Relaxed surfaces of Ba3Zr2S7 (P42/mnm)

Miller indices refer to the conventional cell with roughly a = 7.1 Å, c = 25.4 Å. A slab's termination, or an adsorbate's site, needn't be the most stable one. Unless it was free, the lattice is the bulk crystal's, which may come from another functional.

A (001) slab (12 Ba, 28 S and 8 Zr atoms), relaxed in r2SCAN+rVV10:
48
Lattice="7.0935 0 0 0 7.0935 0 0 0 38.5412" pbc="T T F"
S 5.063 2.031 7.898
S 2.031 5.063 7.898
Ba 1.911 1.911 8.415
Ba 5.183 5.183 8.415
S 0 0 10.061
Zr 5.327 1.767 10.353
Zr 1.767 5.327 10.353
S 3.547 0 10.508
S 0 3.547 10.508
S 3.547 3.547 10.848
S 5.619 1.475 12.918
S 1.475 5.619 12.918
Ba 1.741 1.741 12.967
Ba 5.353 5.353 12.967
S 3.547 3.547 15.019
S 3.547 0 15.351
Zr 5.326 1.767 15.445
S 0 3.547 15.351
Zr 1.767 5.326 15.445
S 0 0 15.746
Ba 1.863 1.863 17.537
Ba 5.231 5.231 17.537
S 5.09 2.003 17.949
S 2.003 5.09 17.949
S 1.544 1.544 20.592
S 5.55 5.55 20.592
Ba 5.41 1.684 21.005
Ba 1.684 5.41 21.005
S 3.547 3.547 22.795
Zr 1.78 1.78 23.096
Zr 5.314 5.314 23.096
S 3.547 0 23.19
S 0 3.547 23.19
S 0 0 23.522
Ba 5.287 1.806 25.574
S 2.072 2.072 25.623
S 5.022 5.022 25.623
Ba 1.806 5.287 25.574
S 0 0 27.693
S 3.547 0 28.033
S 0 3.547 28.033
Zr 1.78 1.78 28.188
Zr 5.313 5.313 28.188
S 3.547 3.547 28.48
Ba 5.458 1.636 30.126
Ba 1.636 5.458 30.126
S 1.516 1.516 30.643
S 5.578 5.578 30.643

A (111) slab (36 Ba, 84 S and 24 Zr atoms), relaxed in r2SCAN+rVV10 with the first 60 atoms held:
144
Lattice="10.0317 0 0 5.0159 25.8636 0 0 0 30.5619" pbc="T T F"
S 5.016 7.736 12.274
S 10.032 8.449 12.415
S 7.524 21.053 12.35
S 12.54 21.053 12.35
Ba 2.553 10.5 12.821
Ba 7.479 10.5 12.821
Ba 5.016 23.44 12.777
Ba 10.032 23.423 12.865
S 10.032 12.551 13.226
S 7.524 25.81 13.291
S 12.54 25.81 13.291
S 5.016 13.264 13.367
Ba 5.016 2.106 13.59
Ba 7.649 15.014 13.713
Ba 12.415 15.014 13.713
Ba 10.032 2.058 13.835
S 10.032 5.145 13.985
S 7.197 18.013 14.306
S 12.867 18.013 14.306
S 5.016 5.018 14.627
S 10.032 20.181 14.734
Zr 5.016 7.531 14.784
Zr 10.032 7.529 14.796
S 2.508 7.635 14.811
S 7.524 7.635 14.811
Zr 7.53 20.462 14.79
Zr 12.534 20.462 14.79
S 5.016 10.094 14.874
S 5.016 20.894 14.875
S 7.938 22.945 15.281
S 12.125 22.945 15.281
S 10.032 9.933 15.688
S 5.016 24.997 15.686
S 2.508 12.392 15.751
S 7.524 12.392 15.751
Zr 5.016 12.498 15.766
Zr 10.032 12.496 15.778
Zr 7.53 25.429 15.772
Zr 12.534 25.429 15.772
S 10.032 25.71 15.827
S 10.032 15.009 15.935
S 2.181 2.014 16.256
S 7.851 2.014 16.256
S 5.016 14.882 16.577
Ba 5.016 17.969 16.726
Ba 2.633 5.013 16.849
Ba 7.399 5.013 16.849
Ba 10.032 17.921 16.971
S 10.032 6.763 17.195
S 5.016 7.476 17.336
S 7.524 20.081 17.271
S 12.54 20.081 17.271
Ba 2.463 9.527 17.741
Ba 7.569 9.527 17.741
Ba 10.032 22.468 17.697
Ba 5.016 22.45 17.785
S 5.016 11.579 18.147
S 7.524 24.837 18.211
S 12.54 24.837 18.211
S 10.032 12.291 18.288
S 2.266 1.101 8.347
S 7.755 1.093 8.348
S 5.194 13.904 8.354
S 9.816 14.129 8.353
Ba 5.009 24.556 8.44
Ba 7.396 11.574 8.477
Ba 5.017 2.85 9.084
Ba 12.539 15.802 9.133
Ba 10.02 3.027 9.337
Ba 7.458 15.917 9.284
S 5.01 21.425 9.327
S 5.027 5.896 9.405
S 7.51 8.551 9.456
S 12.509 18.831 9.691
S 7.539 18.881 9.718
S 10.035 21.519 9.717
S 10.002 5.999 9.835
S 2.509 8.539 9.759
S 9.99 10.951 9.924
Zr 4.987 8.244 9.952
Zr 10.041 8.447 10.013
Zr 7.535 21.298 9.971
Zr 12.535 21.258 9.963
S 7.348 23.825 10.265
S 12.705 23.81 10.264
S 5.116 10.827 10.531
Zr 2.529 0.479 10.712
Zr 7.493 0.455 10.71
Zr 10.03 13.377 10.673
S 5.01 0.242 10.848
Zr 4.956 13.401 10.758
S 12.517 13.254 10.93
S 10.028 0.449 11.076
S 7.516 13.296 11.052
S 4.927 15.916 11.241
S 2.654 2.946 11.394
S 7.37 2.938 11.392
S 10.053 15.82 11.523
Ba 10.038 18.876 11.829
Ba 2.42 5.942 11.915
Ba 7.595 5.923 11.927
Ba 5.002 18.86 11.972
Ba 10.045 1.167 18.59
Ba 7.453 14.104 18.635
Ba 12.628 14.085 18.647
Ba 5.01 1.151 18.733
S 4.994 4.207 19.039
S 7.678 17.089 19.17
S 12.394 17.081 19.168
S 10.121 4.111 19.32
S 7.531 6.731 19.51
S 5.02 19.578 19.486
S 2.531 6.773 19.632
S 10.037 19.785 19.714
Zr 10.092 6.626 19.804
Zr 5.018 6.65 19.889
Zr 12.519 19.549 19.85
Zr 7.555 19.572 19.852
S 9.931 9.2 20.03
S 7.359 22.081 20.298
S 12.716 22.065 20.297
Zr 5.007 11.58 20.549
S 5.057 9.076 20.638
Zr 10.061 11.783 20.61
Zr 7.528 24.633 20.599
Zr 12.529 24.592 20.591
S 5.046 14.028 20.727
S 7.509 1.146 20.843
S 2.507 11.488 20.803
S 10.029 24.372 20.845
S 2.539 1.197 20.871
S 7.537 11.476 21.106
S 10.021 14.131 21.157
Ba 5.027 17 21.225
S 5.021 24.465 21.235
Ba 7.59 4.11 21.278
Ba 2.508 4.225 21.429
Ba 10.03 17.177 21.478
Ba 7.652 8.453 22.085
Ba 5.022 21.335 22.122
S 5.231 5.898 22.209
S 9.854 6.124 22.208
S 7.292 18.934 22.214
S 12.782 18.926 22.214

A (211) slab (48 Ba, 112 S and 32 Zr atoms), relaxed in r2SCAN+rVV10 with the first 74 atoms held:
192
Lattice="15.8616 0 0 -6.3446 25.5701 0 0 0 29.0904" pbc="T T F"
Ba 13.468 0.891 12.226
Ba 10.268 13.669 12.17
S 2.483 8.643 12.5
Zr 2.377 11.16 12.504
Zr -0.799 23.944 12.496
S 2.248 13.719 12.575
Ba 7.177 21.875 12.638
S 7.931 3.059 12.712
S 0 3.39 12.671
S -3.172 15.844 12.712
S 4.758 16.175 12.671
Ba 10.428 9.11 12.794
S -0.483 21.48 12.911
S 10 6.058 13.032
Ba -0.912 18.428 13.148
S 12.689 11.694 13.231
S 1.586 24.479 13.231
Ba 2.34 5.663 13.305
S 4.758 11.363 13.272
S 9.517 24.148 13.272
Zr 10.316 3.594 13.446
S 7.269 13.819 13.368
Zr 7.14 16.378 13.438
S 7.034 18.894 13.442
Ba 2.393 1.077 13.716
Ba -0.751 13.869 13.772
S 10.703 1.099 13.888
Zr 7.14 11.355 14.067
Zr 3.971 24.141 14.074
S 4.758 3.586 14.244
S 12.689 3.977 14.196
S 9.517 16.371 14.244
S 1.586 16.762 14.196
Ba -0.912 9.297 14.29
S 3.655 21.651 14.279
S -3.862 19.014 14.401
Ba -4.005 22.102 14.447
Ba 7.177 5.83 14.644
S 7.034 8.917 14.69
S -0.483 6.281 14.811
S 9.517 11.56 14.846
Ba 4.084 18.635 14.8
S -1.586 24.345 14.846
S 1.586 11.17 14.895
S 6.345 23.955 14.895
Zr -0.799 3.791 15.016
Zr -3.967 16.577 15.024
S 14.675 1.263 15.202
Ba 3.923 14.062 15.318
Ba 7.124 1.284 15.374
S 12 9.037 15.648
Zr 8.718 24.337 15.644
Zr 11.894 11.553 15.652
S 11.765 14.113 15.722
S 9.517 3.783 15.818
S -1.586 16.568 15.818
Ba 0.833 22.269 15.785
S 1.586 3.452 15.86
Ba 4.084 9.503 15.942
S 6.345 16.237 15.86
S 9.034 21.873 16.058
S 3.655 6.452 16.18
Ba 8.605 18.822 16.296
S -1.586 11.757 16.42
S 6.345 12.088 16.379
S 3.172 24.542 16.42
S -4.758 24.873 16.379
Ba 11.857 6.056 16.453
S 0.924 14.212 16.516
Zr 3.971 3.988 16.594
Zr 0.795 16.772 16.586
S 0.69 19.288 16.59
Ba 11.91 1.471 16.864
Ba 8.766 14.263 16.92
S 6.31 15.755 7.969
S 9.443 2.889 8.063
S 11.498 0.229 8.334
Ba 11.915 8.431 8.532
S -1.473 10.349 8.533
Ba 8.803 21.315 8.462
S -4.507 23.248 8.579
S 8.721 8.62 8.7
S 8.757 18.348 8.663
Zr 11.665 2.964 8.805
S 11.811 5.438 8.791
Zr 8.498 15.91 8.782
S 8.324 13.138 8.86
S 5.621 21.366 9.102
Ba 4.08 0.526 9.504
S 14.262 2.715 9.463
S 6.329 2.821 9.488
Zr 8.828 10.892 9.505
S 11.056 15.602 9.497
Zr 5.707 23.778 9.451
S 3.187 15.587 9.558
Ba 0.994 13.39 9.652
Ba 0.764 8.745 9.907
Ba 5.461 18.023 9.92
Ba 8.66 5.2 10.005
Ba -2.365 21.477 9.972
S 7.979 24.037 10.042
S 0.475 5.731 10.125
S 3.199 11.093 10.06
S -2.093 13.504 10.124
S -0.023 23.706 10.05
S 11.092 11.053 10.155
S -2.585 18.466 10.328
Zr 0.623 3.311 10.368
Zr -2.563 16.001 10.404
Ba 8.579 0.854 10.543
S 1.155 0.746 10.56
Zr -2.26 11.097 10.71
Ba 5.449 13.69 10.662
Zr -5.416 23.836 10.774
S 3.115 3.481 10.88
S -0.064 16.087 11.034
S 7.943 16.088 11.111
S 11.169 2.894 11.163
Ba 5.328 8.885 11.337
S 10.035 21.296 11.295
S 13.311 8.548 11.429
Ba 2.281 21.772 11.399
Ba 13.453 5.416 11.469
S 2.719 18.788 11.494
Ba 10.312 18.222 11.555
S 4.646 24.001 11.59
Zr 5.509 3.447 11.669
S 5.93 5.931 11.695
S 7.827 10.707 11.676
Zr 2.364 16.352 11.708
S -0.031 11.136 11.786
S -3.195 23.706 11.855
S 5.25 0.895 12.228
S 4.267 1.467 16.862
S 6.367 4.225 17.235
S 3.203 16.796 17.304
Zr 0.809 11.58 17.383
S 11.207 17.225 17.414
S -2.758 22.001 17.395
Zr -2.337 24.485 17.421
S 14.388 3.93 17.501
Ba 8.722 9.709 17.535
S 0.453 9.144 17.596
Ba 5.581 22.516 17.621
Ba 0.892 6.159 17.691
S 5.723 19.384 17.662
S 8.998 6.635 17.795
Ba -2.156 19.046 17.753
S 7.865 25.037 17.927
S 11.091 11.843 17.979
S 3.236 11.845 18.056
S 0.058 24.45 18.211
Zr 8.588 4.096 18.316
Ba -2.276 14.242 18.429
Zr 5.432 16.835 18.38
Ba 0.938 1.508 18.548
S 8.362 1.615 18.53
Zr 5.736 11.93 18.687
Zr 2.549 24.621 18.722
S 5.757 9.466 18.762
S 7.942 16.879 18.936
S 11.054 3.895 19.048
S 3.196 4.226 19.04
S 5.266 14.427 18.966
S -0.027 16.839 19.031
S 2.697 22.201 18.966
Ba 5.537 6.455 19.118
Ba -5.487 22.732 19.085
Ba -2.289 9.908 19.17
Ba 2.408 19.187 19.184
Ba 2.179 14.542 19.438
S -0.015 12.345 19.532
Ba 5.437 1.835 19.587
Zr 13.327 4.153 19.639
S 7.978 12.329 19.594
Zr 10.206 17.04 19.585
S -3.157 25.11 19.602
S 4.772 25.217 19.627
S 13.413 6.566 19.989
S 10.71 14.794 20.231
Zr 10.536 12.021 20.309
S 7.223 22.494 20.3
Zr 7.369 24.967 20.285
S 10.277 9.583 20.427
S 10.313 19.312 20.39
S 7.679 4.683 20.512
Ba 10.231 6.617 20.628
S 4.645 17.582 20.558
Ba 7.119 19.501 20.558
S 13.88 2.132 20.756
S 9.591 25.042 21.027
S 12.724 12.176 21.122

A (111) slab (36 Ba, 84 S and 24 Zr atoms), relaxed in r2SCAN+rVV10 with the first 62 atoms held:
144
Lattice="10.0317 0 0 5.0159 25.8636 0 0 0 30.6497" pbc="T T F"
Ba 10.032 19.866 12.095
S 10.032 8.708 12.318
S 7.524 22.026 12.394
S 12.54 22.026 12.394
S 5.016 9.421 12.459
Ba 10.032 24.413 12.821
Ba 2.463 11.473 12.865
Ba 7.569 11.473 12.865
Ba 5.016 24.396 12.908
S 2.508 0.919 13.335
S 7.524 0.919 13.335
S 5.016 13.524 13.27
S 10.032 14.237 13.411
Ba 10.032 3.079 13.634
Ba 7.399 15.986 13.757
Ba 12.665 15.986 13.757
Ba 5.016 3.03 13.879
S 5.016 6.118 14.029
S 7.851 18.986 14.35
S 12.213 18.986 14.35
S 10.032 5.991 14.671
Zr 5.016 8.502 14.84
Zr 10.032 8.504 14.828
S 5.016 21.154 14.778
Zr 7.518 21.435 14.834
Zr 12.546 21.435 14.834
S 2.508 8.608 14.855
S 7.524 8.608 14.855
S 10.032 11.067 14.918
S 10.032 21.867 14.919
S 7.109 23.918 15.325
S 12.954 23.918 15.325
S 5.016 0.106 15.73
S 5.016 10.906 15.732
Zr 2.502 0.538 15.816
Zr 7.53 0.538 15.816
S 7.524 13.365 15.795
S 12.54 13.365 15.795
Zr 5.016 13.468 15.822
Zr 10.032 13.471 15.81
S 10.032 0.819 15.871
S 5.016 15.982 15.979
S 2.835 2.986 16.3
S 7.197 2.986 16.3
S 10.032 15.855 16.621
Ba 10.032 18.942 16.77
Ba 2.383 5.986 16.893
Ba 7.649 5.986 16.893
Ba 5.016 18.894 17.015
S 5.016 7.736 17.239
S 7.524 21.053 17.315
S 12.54 21.053 17.315
S 10.032 8.449 17.38
Ba 5.016 23.44 17.741
Ba 2.553 10.5 17.785
Ba 7.479 10.5 17.785
Ba 10.032 23.423 17.829
S 10.032 12.551 18.191
S 5.016 13.264 18.332
S 7.524 25.81 18.255
S 12.54 25.81 18.255
Ba 5.016 2.106 18.555
S 2.324 2.074 8.389
S 7.706 2.082 8.389
S 10.214 14.896 8.4
S 4.802 15.1 8.4
Ba 12.416 12.562 8.522
Ba 5.017 25.49 8.504
Ba 5.004 3.904 9.236
Ba 7.517 16.782 9.18
Ba 10.035 3.977 9.304
Ba 12.487 16.899 9.334
S 10.035 6.965 9.397
S 5.018 22.467 9.443
S 2.5 9.544 9.522
S 7.455 19.799 9.738
S 10.027 22.375 9.738
S 4.99 6.934 9.837
S 7.509 9.537 9.826
S 12.612 19.853 9.764
Zr 9.993 9.281 10.013
S 4.976 11.919 9.969
Zr 7.544 22.221 10.009
Zr 12.517 22.265 10.016
Zr 5.017 9.398 10.053
S 7.489 24.787 10.251
S 12.572 24.804 10.251
S 10.131 11.829 10.578
Zr 2.534 1.425 10.743
Zr 7.496 1.452 10.745
Zr 5.02 14.335 10.716
Zr 9.978 14.414 10.809
S 5.016 1.382 11.006
S 7.507 14.236 10.976
S 10.031 1.296 11.066
S 12.535 14.276 11.099
S 9.949 16.912 11.296
S 2.467 3.915 11.459
S 7.565 3.923 11.461
S 5.041 16.791 11.571
Ba 5.026 19.829 11.882
Ba 2.607 6.908 11.965
Ba 7.408 6.926 11.954
Ba 7.639 15.047 18.696
Ba 12.441 15.065 18.684
Ba 10.021 2.143 18.768
S 10.007 5.182 19.079
S 7.483 18.05 19.189
S 12.581 18.058 19.191
S 5.098 5.06 19.353
S 2.512 7.696 19.551
S 10.032 20.591 19.643
S 5.017 20.677 19.584
S 7.541 7.736 19.674
Zr 5.069 7.559 19.841
Zr 10.027 7.638 19.934
Zr 7.551 20.521 19.905
Zr 12.513 20.547 19.907
S 4.916 10.144 20.072
S 7.491 23.032 20.399
S 12.575 23.049 20.398
Zr 10.031 12.574 20.597
Zr 5.054 12.691 20.637
Zr 7.547 25.571 20.634
Zr 12.519 25.615 20.641
S 10.072 10.053 20.681
S 7.539 12.435 20.824
S 10.057 15.038 20.813
S 2.436 2.12 20.886
S 7.592 2.173 20.912
S 10.037 25.461 20.912
S 2.516 12.429 21.127
S 5.014 25.37 21.206
Ba 2.561 5.074 21.316
S 5.012 15.008 21.253
Ba 5.013 17.996 21.346
Ba 10.044 18.068 21.414
Ba 7.531 5.19 21.47
Ba 2.631 9.411 22.128
Ba 5.015 22.347 22.145
S 4.834 7.076 22.249
S 10.246 6.873 22.25
S 7.342 19.891 22.261
S 12.724 19.899 22.26

A (110) slab (36 Ba, 84 S and 24 Zr atoms), relaxed in r2SCAN+rVV10 with the first 48 atoms held:
144
Lattice="10.0317 0 0 0 25.3726 0 0 0 28.7543" pbc="T T F"
S 2.093 0 12.916
S 7.938 0 12.916
S 5.016 2.091 12.916
Zr 2.502 2.531 12.916
Zr 7.53 2.531 12.916
S 0 2.818 12.916
S 2.835 5.027 12.916
S 7.197 5.027 12.916
Ba 2.383 8.085 12.916
Ba 7.649 8.085 12.916
S 5.016 9.868 12.916
S 0 10.595 12.916
Ba 2.553 12.686 12.916
Ba 7.479 12.686 12.916
S 0 14.777 12.916
S 5.016 15.504 12.916
Ba 2.383 17.287 12.916
Ba 7.649 17.287 12.916
S 2.835 20.345 12.916
S 7.197 20.345 12.916
S 0 22.555 12.916
Zr 2.502 22.841 12.916
Zr 7.53 22.841 12.916
S 5.016 23.281 12.916
S 5.016 12.686 15.009
S 0 7.659 15.097
S 0 17.714 15.097
Ba 5.016 4.601 15.299
Ba 5.016 20.771 15.299
Ba 0 0 15.379
S 2.508 2.424 15.424
S 7.524 2.424 15.424
Zr 0 10.155 15.43
Zr 5.016 10.155 15.418
S 2.508 10.262 15.424
S 7.524 10.262 15.424
S 2.508 15.111 15.424
S 7.524 15.111 15.424
Zr 0 15.218 15.43
Zr 5.016 15.218 15.418
S 2.508 22.948 15.424
S 7.524 22.948 15.424
Ba 5.016 0 15.469
Ba 0 4.601 15.549
Ba 0 20.771 15.549
S 5.016 7.659 15.751
S 0 12.686 15.838
S 5.016 17.714 15.751
S 2.548 0 7.66
S 7.484 0 7.66
S 0 2.477 7.706
S 5.016 2.553 7.715
S 5.016 22.819 7.715
S 0 22.896 7.706
S 0 10.006 7.802
S 5.016 10.371 7.845
S 5.016 15.002 7.845
S 0 15.367 7.802
Zr 2.508 2.522 8
Zr 7.524 2.522 8
Zr 2.508 22.85 8
Zr 7.524 22.85 8
S 2.475 5.016 8.245
S 7.556 5.016 8.245
S 2.475 20.356 8.245
S 7.556 20.356 8.245
Ba 2.504 8.009 8.273
Ba 7.528 8.009 8.273
Ba 2.504 17.364 8.273
Ba 7.528 17.364 8.273
Ba 2.675 12.686 8.386
Ba 7.356 12.686 8.386
Ba 5.016 0 9.945
Ba 0 0 10.065
S 0 12.686 10.094
Ba 0 4.548 10.247
S 5.016 7.621 10.21
S 5.016 17.751 10.21
Ba 0 20.825 10.247
Zr 0 10.171 10.288
Zr 0 15.202 10.288
S 2.506 2.234 10.378
S 7.525 2.234 10.378
Ba 5.016 4.514 10.38
Zr 5.016 10.098 10.357
Zr 5.016 15.275 10.357
Ba 5.016 20.858 10.38
S 2.506 23.138 10.378
S 7.525 23.138 10.378
S 2.507 10.282 10.496
S 7.525 10.282 10.496
S 2.507 15.091 10.496
S 7.525 15.091 10.496
S 0 7.659 10.581
S 0 17.714 10.581
S 5.016 12.686 10.664
S 5.016 2.489 17.841
S 5.016 22.883 17.841
S 0 2.328 17.869
S 2.409 5.05 17.93
S 7.622 5.05 17.93
S 0 10.116 17.941
S 5.016 10.717 17.937
S 5.016 14.656 17.937
S 0 15.257 17.941
S 2.409 20.323 17.93
S 7.622 20.323 17.93
S 0 23.044 17.869
S 2.584 0 17.955
S 7.447 0 17.955
Zr 2.512 2.549 18.033
Zr 7.52 2.549 18.033
Ba 2.577 8.154 18.016
Ba 7.455 8.154 18.016
Ba 2.577 17.219 18.016
Ba 7.455 17.219 18.016
Zr 2.512 22.824 18.033
Zr 7.52 22.824 18.033
Ba 2.357 12.686 18.236
Ba 7.675 12.686 18.236
Ba 0 0 19.969
Ba 5.016 0 19.98
Ba 5.016 4.73 20.024
S 5.016 7.743 20.033
S 5.016 17.63 20.033
Ba 5.016 20.642 20.024
Ba 0 4.641 20.105
Ba 0 20.732 20.105
S 0 7.616 20.269
Zr 0 10.091 20.331
Zr 5.016 10.266 20.301
Zr 5.016 15.107 20.301
Zr 0 15.282 20.331
S 0 17.756 20.269
S 0 12.686 20.41
S 2.533 2.489 20.533
S 7.499 2.489 20.533
S 2.533 22.884 20.533
S 7.499 22.884 20.533
S 2.503 10.201 20.57
S 7.529 10.201 20.57
S 2.503 15.172 20.57
S 7.529 15.172 20.57
S 5.016 12.686 20.918

A (311) slab (60 Ba, 140 S and 40 Zr atoms), relaxed in r2SCAN+rVV10 with the first 86 atoms held:
240
Lattice="22.4316 0 0 -6.7295 25.4715 0 0 0 26.8279" pbc="T T F"
S 7.997 8.196 11.443
S 0.371 0.51 11.476
S 13.459 10.423 11.54
Zr 7.848 10.709 11.52
Zr 19.07 10.708 11.509
S 2.243 11.147 11.476
Zr 4.481 23.444 11.512
Zr 15.708 23.444 11.517
S -1.122 23.55 11.505
S 10.094 23.55 11.505
S 15.41 20.945 11.589
S 7.666 13.262 11.661
Ba 19.123 5.166 11.892
Ba 4.375 17.907 11.948
S 4.779 20.97 11.88
S 18.921 8.247 12.026
Ba 7.795 5.186 12.115
Ba 15.814 17.917 12.059
S 13.459 2.676 12.225
S 2.243 3.399 12.161
S -1.122 15.743 12.195
S 10.094 15.743 12.195
Ba 7.871 0.589 12.369
Ba 19.047 0.596 12.449
Ba 4.526 13.33 12.429
Ba 15.662 13.327 12.389
S -1.122 10.913 12.622
S 10.094 10.913 12.622
S 6.729 23.981 12.593
Ba 12.393 21.471 12.703
S -4.486 23.257 12.657
Ba 4.375 8.74 12.758
S 1.268 18.409 12.792
S 15.41 5.686 12.938
Ba 15.814 8.75 12.87
Ba 1.066 21.491 12.925
S 4.779 5.712 13.229
S 12.523 13.395 13.157
S 4.115 0.675 13.341
S 10.094 3.106 13.312
S 21.31 3.106 13.312
Zr 4.481 3.213 13.3
Zr 15.708 3.213 13.306
S 17.945 15.51 13.342
Zr 1.119 15.949 13.309
Zr 12.34 15.948 13.298
S 6.729 16.234 13.278
S 12.191 18.461 13.375
S 16.073 0.708 13.711
S 1.268 8.394 13.677
Zr 12.34 10.905 13.743
S 17.945 11.344 13.71
Zr -2.249 23.641 13.746
S 3.365 23.748 13.739
S 14.581 23.748 13.739
S 6.729 10.62 13.774
Zr 1.119 10.906 13.754
S 8.68 21.142 13.823
Zr 8.978 23.642 13.752
S 0.936 13.46 13.895
Ba 12.393 5.364 14.127
S -1.951 21.168 14.114
Ba -2.355 18.104 14.182
Ba 1.066 5.383 14.349
S 12.191 8.445 14.26
Ba 9.084 18.114 14.294
S 17.945 3.597 14.395
S 3.365 15.941 14.43
S 14.581 15.941 14.43
S 6.729 2.873 14.459
Ba 1.142 0.787 14.603
Ba 8.933 13.524 14.623
Ba 12.317 0.794 14.683
Ba -2.203 13.528 14.663
S 0 24.179 14.827
S 3.365 11.111 14.857
S 14.581 11.111 14.857
Ba 5.664 21.669 14.937
S 11.216 23.455 14.891
Ba -2.355 8.938 14.993
S 16.97 18.607 15.026
Ba 9.084 8.948 15.104
S 8.68 5.884 15.172
Ba -5.664 21.688 15.16
S 5.793 13.592 15.391
S 20.481 5.91 15.463
S 13.936 17.702 8.041
S 18.238 0.375 8.062
S 3.678 13.13 8.105
S 6.036 5.001 8.222
S 0.974 10.752 8.246
S -2.342 23.464 8.22
S 7.01 0.427 8.34
S 12.185 10.737 8.314
S 8.847 23.451 8.263
S 14.769 13.156 8.434
Ba 10.225 0.346 8.482
Ba 21.606 0.334 8.548
S 17.607 4.986 8.546
Ba 18.054 13.07 8.48
S 2.829 17.714 8.546
Ba 6.91 13.098 8.611
Ba 6.529 8.266 8.822
Ba 14.424 20.992 8.759
S 1.32 2.631 8.893
S 12.505 2.597 8.863
S 9.137 15.258 8.944
S -2.065 15.384 8.864
Zr 14.646 15.578 8.932
Zr 18.044 2.638 9.006
Zr 6.815 2.824 8.963
Ba 17.836 8.162 8.964
Zr 3.42 15.405 9.024
Ba 3.228 20.891 9.015
S 14.778 8.113 9.087
S 8.765 10.671 9.147
S -5.781 23.222 9.145
S 5.375 23.234 9.145
S -2.439 10.387 9.183
Zr 14.309 10.529 9.283
Zr 3.08 10.738 9.26
S 0.083 20.877 9.324
Zr -0.251 23.344 9.269
Zr 10.964 23.415 9.259
S 11.408 20.955 9.367
S 3.402 8.234 9.486
S 8.997 3.177 9.777
Ba 3.204 5.056 9.758
S 16.853 15.816 9.772
Ba 11.078 17.767 9.798
Ba 14.478 4.986 9.898
Ba -0.139 17.752 9.926
S 5.565 15.64 9.97
S 20.159 2.672 10.06
Ba 14.257 0.276 10.184
Ba 3.213 0.265 10.309
S 5.512 10.839 10.276
S 16.735 10.83 10.272
Ba -0.317 13.001 10.295
S 2.161 23.487 10.281
S 13.394 23.733 10.263
Ba 10.957 13.043 10.359
Ba -3.365 21.394 10.421
Ba 11.069 8.661 10.468
Ba 0.072 8.694 10.577
Ba 7.815 21.451 10.615
S 8.1 18.372 10.744
S -0.158 5.615 10.799
S 16.608 2.51 10.897
S 5.506 2.707 10.947
S 13.376 15.744 10.927
Zr 11.321 3.104 11.029
Zr 0.094 3.161 11.038
S 11.546 5.59 11.02
S 2.075 15.131 10.967
Zr -3.285 15.817 11.01
Zr 7.929 15.946 11.052
S -3.31 18.332 11.082
S -3.327 13.241 11.211
S 10.994 0.539 11.298
S 0.015 16.441 15.431
S 5.713 18.704 15.411
S 19.808 0.835 15.521
S 3.339 3.151 15.497
S 14.584 3.183 15.492
S 11.29 15.56 15.538
Zr 9.007 3.245 15.724
Zr 16.903 16.011 15.721
Zr 5.756 16.053 15.729
Zr 20.253 3.294 15.79
S 9.174 0.786 15.878
S 16.777 8.549 15.872
S 16.711 13.57 15.936
S 1.875 21.277 15.919
S -0.001 10.831 15.968
S 11.375 11.701 15.965
S 7.861 24.005 15.99
S -3.248 24.167 16
S 13.644 21.324 16.121
S 5.398 8.571 16.199
Zr 5.482 11.057 16.237
Zr 16.671 11.075 16.294
Zr 2.052 23.783 16.289
Zr 13.291 23.809 16.273
Ba 5.702 5.502 16.384
Ba 13.462 18.269 16.408
Ba 2.48 18.28 16.454
S 11.332 3.442 16.591
Ba 16.788 5.523 16.572
S -3.229 16.026 16.675
S 8.023 15.979 16.737
S 0.067 3.062 16.842
Ba 17.016 1.138 16.934
Ba 2.53 13.918 16.911
S 7.914 11.355 17.002
S 15.704 24.326 17.005
Ba 5.913 1.143 17.139
Ba 13.523 9.016 17.08
Ba 13.806 13.915 17.141
Ba -1.115 21.765 17.13
Ba 2.368 9.026 17.216
S 19.074 11.014 17.213
Ba 10.142 21.732 17.197
S 4.439 23.489 17.224
S 10.04 18.62 17.368
S 1.982 5.899 17.469
S 13.369 5.95 17.533
Zr 13.717 3.459 17.738
Zr -0.788 16.328 17.706
Zr 2.548 3.442 17.765
S 7.952 3.745 17.835
S 19.089 3.752 17.842
Zr 10.462 16.107 17.75
S 4.645 16.413 17.826
S 15.764 16.616 17.772
S -1.391 18.731 17.786
Ba 10.216 5.91 18.046
Zr -1.159 11.249 18.024
Zr 10.051 11.444 17.95
S -0.725 13.668 18.018
Zr 6.588 23.98 18.032
Zr -4.601 24.167 17.978
S 4.113 11.481 18.138
Ba -4.403 18.636 18.145
S 15.293 11.238 18.228
Ba 6.972 18.595 18.212
S 0.674 24.028 18.218
S 11.892 24.088 18.177
Ba -0.969 5.836 18.325
S 10.572 9.084 18.333
S 13.411 0.93 18.354
S -4.191 21.802 18.416
S 2.673 0.95 18.699
S 1.315 16.431 18.717
S 15.779 3.55 18.821
S 4.621 3.795 18.767
S 10.377 13.699 18.785
S 12.507 16.476 18.801
S 7.43 21.833 18.8
S -0.396 9.18 18.989
